Relaxed point defects in Sn3O4 (P21/c)

Each is one defect in a periodic cell, named by the atoms that it adds and removes. Nearby atoms may have rearranged, and its site needn't be the most stable one. Unless it was free, the lattice is the bulk crystal's, which may come from another functional.

Ti in place of one Sn atom (O32Sn23Ti, charge +2), loosely relaxed in r2SCAN+rVV10:
56
Lattice="0 -9.6865 0 7.6651 -4.8433 5.7166 -8.6182 -4.8433 5.745" pbc="T T T"
Ti 0.041 -9.627 0.291
O 0.737 -8.185 1.258
O 0.683 -3.403 1.298
O -0.799 -10.68 1.538
O -0.904 -5.823 1.583
O 1.701 -11.27 2.913
O -2.064 -8.162 2.866
Sn -0.197 -7.232 2.895
O 1.683 -6.363 2.902
O -2.085 -3.305 2.858
Sn -0.191 -2.474 2.894
Sn -5.902 -9.679 3.987
Sn 2.351 -9.722 4.084
O 0.509 -8.721 4.133
Sn -5.814 -4.934 4.143
Sn 2.371 -4.846 4.151
O 0.497 -3.887 4.2
O -1.154 -11.105 4.361
Sn -3.035 -12.051 4.501
Sn 4.746 -7.539 4.544
Sn -3.039 -7.257 4.514
O -1.164 -6.288 4.452
Sn 5.128 -12.125 4.612
Sn -0.482 -14.516 5.736
O -2.347 -13.578 5.734
O -6.72 -10.499 5.747
Sn -0.491 -9.682 5.673
Sn 7.65 -9.695 5.719
O 5.721 -8.878 5.733
O -2.389 -8.81 5.705
O 5.933 -13.661 5.756
O 1.421 -10.556 5.753
O -6.822 -5.67 5.847
O 1.395 -5.74 5.811
Sn 2.131 -12.147 6.904
Sn -5.98 -12.011 6.942
Sn -6.062 -7.297 6.921
O 0.241 -13.088 7.041
O 0.136 -8.239 6.995
Sn 2.029 -7.333 6.979
O -1.426 -10.696 7.197
O -1.44 -15.427 7.311
Sn 4.909 -14.544 7.386
Sn -3.285 -14.423 7.408
Sn -3.309 -9.718 7.384
Sn 4.873 -9.752 7.487
Sn -0.692 -12.055 8.541
O -2.715 -8.09 8.543
Sn -0.85 -7.267 8.505
O 1.232 -11.282 8.617
O 1.074 -16.254 8.726
O -2.601 -12.839 8.693
O -0.349 -9.147 9.737
O -0.106 -13.481 9.912
O -1.22 -10.355 9.857
O -1.592 -16.054 10.193

Ti in place of one Sn atom (O32Sn23Ti, atomic moments summing to 1.4 μB), loosely relaxed in r2SCAN+rVV10:
56
Lattice="0 -9.6865 0 7.6651 -4.8433 5.7166 -8.6182 -4.8433 5.745" pbc="T T T"
Sn 0.003 -4.852 0.008
O 0.695 -8.238 1.273
O 0.689 -3.388 1.292
O -0.906 -10.636 1.576
O -0.913 -5.819 1.587
O 1.694 -11.219 2.835
Sn -0.24 -2.426 2.846
O -2.055 -8.188 2.895
Sn -0.19 -7.286 2.87
O 1.65 -6.347 2.85
O -2.117 -3.3 2.859
Ti 2.159 -9.891 4.057
Sn -5.817 -9.672 4.07
Sn -5.83 -4.804 4.061
Sn 2.343 -4.818 4.052
O 0.597 -8.739 4.166
O 0.459 -3.844 4.165
O -1.139 -11.122 4.419
Sn -3.025 -12.078 4.54
Sn 5.081 -12.053 4.519
Sn 5 -7.34 4.493
Sn -3.004 -7.247 4.528
O -1.105 -6.329 4.46
Sn -0.472 -14.516 5.734
O -2.365 -13.652 5.711
O 5.764 -13.603 5.722
O 1.442 -10.548 5.731
Sn -0.468 -9.665 5.735
O -2.364 -8.798 5.739
O 5.788 -8.812 5.731
O -6.763 -5.729 5.716
O 1.424 -5.69 5.741
O -6.727 -10.569 5.75
Sn -6.042 -12.134 6.95
Sn 2.073 -12.12 6.947
Sn -6.056 -7.294 6.854
Sn 2.096 -7.267 6.909
O 0.197 -13.063 7.038
O 0.208 -8.205 7.022
O -1.416 -15.486 7.296
O -1.408 -10.645 7.301
Sn -3.304 -14.536 7.4
Sn 4.868 -14.541 7.394
Sn -3.283 -9.694 7.425
Sn 4.867 -9.71 7.402
Sn -0.725 -16.93 8.591
O 1.161 -16.056 8.595
O -2.592 -13.003 8.578
Sn -0.735 -12.091 8.615
O 1.148 -11.201 8.597
O -2.619 -8.116 8.593
O -0.029 -13.543 9.909
O -0.054 -8.715 9.87
O -1.65 -15.971 10.167
O -1.712 -11.138 10.162
Sn -0.985 -9.681 11.434

Ti in place of one Sn atom (O32Sn23Ti, charge -2, atomic moments summing to 1.4 μB), loosely relaxed in r2SCAN+rVV10:
56
Lattice="0 -9.6865 0 7.6651 -4.8433 5.7166 -8.6182 -4.8433 5.745" pbc="T T T"
O 0.697 -8.244 1.276
O 0.701 -3.373 1.293
O -0.865 -10.622 1.591
O -0.924 -5.819 1.578
O 1.733 -11.21 2.835
O 1.638 -6.312 2.837
O -2.064 -3.307 2.847
Sn -0.191 -12.106 2.869
O -2.044 -8.202 2.897
Sn -0.184 -7.281 2.863
Ti 2.206 -9.856 4.09
Sn -5.826 -9.655 4.123
Sn 2.472 -4.895 4.098
Sn -5.804 -4.789 4.079
O 0.593 -8.708 4.189
O 0.527 -3.829 4.195
Sn 4.432 -7.82 4.301
O -1.129 -11.101 4.41
O -1.1 -6.307 4.443
Sn -3.017 -12.069 4.491
Sn 5.072 -12.039 4.516
Sn -2.997 -7.24 4.519
Sn -0.432 -14.5 5.731
O -2.31 -13.617 5.668
O 5.793 -13.55 5.747
Sn 7.634 -9.663 5.724
Sn -0.459 -9.65 5.731
O -2.348 -8.775 5.748
O 5.745 -8.808 5.72
O -6.732 -5.712 5.743
O -6.758 -10.572 5.767
O 1.41 -10.557 5.764
O 1.44 -5.719 5.762
Sn -6.022 -7.284 6.877
Sn -6.03 -12.172 6.969
Sn 2.053 -12.104 6.99
O 0.228 -8.214 7.041
Sn 2.139 -7.279 6.957
O 0.183 -13.06 7.088
O -1.413 -15.505 7.253
Sn -3.322 -14.549 7.305
O -1.412 -10.664 7.26
Sn 4.898 -14.575 7.357
Sn 4.849 -9.697 7.382
Sn -3.268 -9.721 7.462
O -2.627 -13.06 8.545
Sn -0.714 -16.908 8.591
O 1.144 -15.993 8.596
O 1.123 -11.187 8.626
O -2.598 -8.121 8.602
Sn -0.812 -12.076 8.667
O -0.04 -13.531 9.925
O 0.012 -8.628 9.908
O -1.665 -15.942 10.147
O -1.68 -11.017 10.102
Sn -0.975 -9.689 11.4

Ti in place of one Sn atom (O32Sn23Ti, charge -1, atomic moments summing to 0.9 μB), loosely relaxed in r2SCAN+rVV10:
56
Lattice="0 -9.6865 0 7.6651 -4.8433 5.7166 -8.6182 -4.8433 5.745" pbc="T T T"
O 0.687 -8.24 1.267
O 0.69 -3.365 1.279
O -0.868 -10.62 1.598
O -0.895 -5.802 1.598
O 1.726 -11.213 2.834
O 1.667 -6.35 2.836
O -2.043 -8.196 2.898
Sn -0.181 -7.288 2.87
O -2.094 -3.288 2.869
Sn -0.21 -2.421 2.859
Ti 2.188 -9.882 4.07
Sn -5.824 -9.642 4.089
Sn 2.437 -4.863 4.062
Sn -5.822 -4.809 4.055
O 0.599 -8.717 4.186
O 0.502 -3.837 4.17
O -1.112 -11.113 4.429
Sn 4.542 -7.729 4.363
O -1.098 -6.313 4.449
Sn -2.999 -12.056 4.544
Sn 5.079 -12.052 4.523
Sn -2.995 -7.246 4.521
Sn -0.447 -14.499 5.723
O -2.347 -13.649 5.69
O 5.782 -13.567 5.748
O -6.756 -10.556 5.744
Sn -0.454 -9.651 5.738
Sn 7.631 -9.658 5.717
O -2.345 -8.78 5.746
O -6.724 -5.705 5.735
O 1.434 -5.697 5.74
O 1.44 -10.54 5.758
O 5.726 -8.822 5.754
Sn -6.063 -12.144 6.915
Sn -6.03 -7.294 6.855
Sn 2.109 -7.254 6.919
Sn 2.056 -12.126 6.969
O 0.226 -8.212 7.042
O 0.172 -13.054 7.063
O -1.394 -15.495 7.274
O -1.413 -10.664 7.264
Sn -3.298 -14.567 7.362
Sn 4.896 -14.57 7.373
Sn 4.873 -9.721 7.443
Sn -3.264 -9.707 7.458
Sn -0.71 -16.913 8.598
O 1.174 -16.022 8.591
O -2.64 -13.034 8.56
O 1.126 -11.196 8.601
O -2.597 -8.115 8.604
Sn -0.802 -12.072 8.656
O -0.049 -13.542 9.904
O 0.001 -8.641 9.906
O -1.683 -11.05 10.117
O -1.663 -15.942 10.155
Sn -0.983 -9.699 11.402

Ti in place of one Sn atom (O32Sn23Ti, charge +1, atomic moments summing to 0.7 μB), loosely relaxed in r2SCAN+rVV10:
56
Lattice="0 -9.6865 0 7.6651 -4.8433 5.7166 -8.6182 -4.8433 5.745" pbc="T T T"
O 0.703 -8.261 1.317
O 0.688 -3.383 1.278
O -0.905 -10.643 1.583
O -0.936 -5.795 1.56
O 1.677 -11.206 2.845
Sn -0.236 -7.238 2.836
Sn -0.263 -2.456 2.831
O -2.077 -8.179 2.89
O 1.639 -6.375 2.865
O -2.142 -3.291 2.866
Sn 2.336 -4.826 4.047
Ti 1.958 -9.9 4.089
Sn -5.817 -9.694 4.058
Sn -5.824 -4.799 4.056
O 0.536 -8.711 4.176
O 0.454 -3.856 4.151
O -1.109 -11.125 4.437
O -1.125 -6.322 4.447
Sn 5.078 -12.065 4.529
Sn 5.073 -7.29 4.491
Sn -3.024 -7.242 4.533
Sn -3.023 -12.077 4.568
Sn -0.469 -14.524 5.729
O -2.359 -13.66 5.721
O 5.777 -13.616 5.725
O -6.747 -10.57 5.74
O 1.471 -10.578 5.737
O -2.382 -8.803 5.739
O 5.765 -8.802 5.721
O -6.746 -5.721 5.724
O 1.422 -5.698 5.738
Sn -0.518 -9.681 5.765
Sn -6.047 -7.3 6.838
Sn -6.052 -12.112 6.933
Sn 2.091 -7.27 6.909
O 0.21 -13.067 7.03
Sn 2.109 -12.178 7.001
O 0.211 -8.249 7.01
O -1.406 -15.507 7.284
O -1.43 -10.659 7.311
Sn -3.286 -14.554 7.404
Sn 4.872 -14.544 7.396
Sn -3.316 -9.694 7.428
Sn 4.833 -9.696 7.394
O 1.151 -16.083 8.588
O -2.583 -13.012 8.585
Sn -0.723 -12.101 8.609
O 1.152 -11.2 8.589
O -2.63 -8.127 8.593
Sn -0.735 -7.264 8.587
O -0.017 -13.543 9.901
O -0.052 -8.715 9.878
O -1.66 -15.97 10.154
O -1.68 -11.138 10.17
Sn -0.967 -14.524 11.443
Sn -0.969 -9.681 11.447
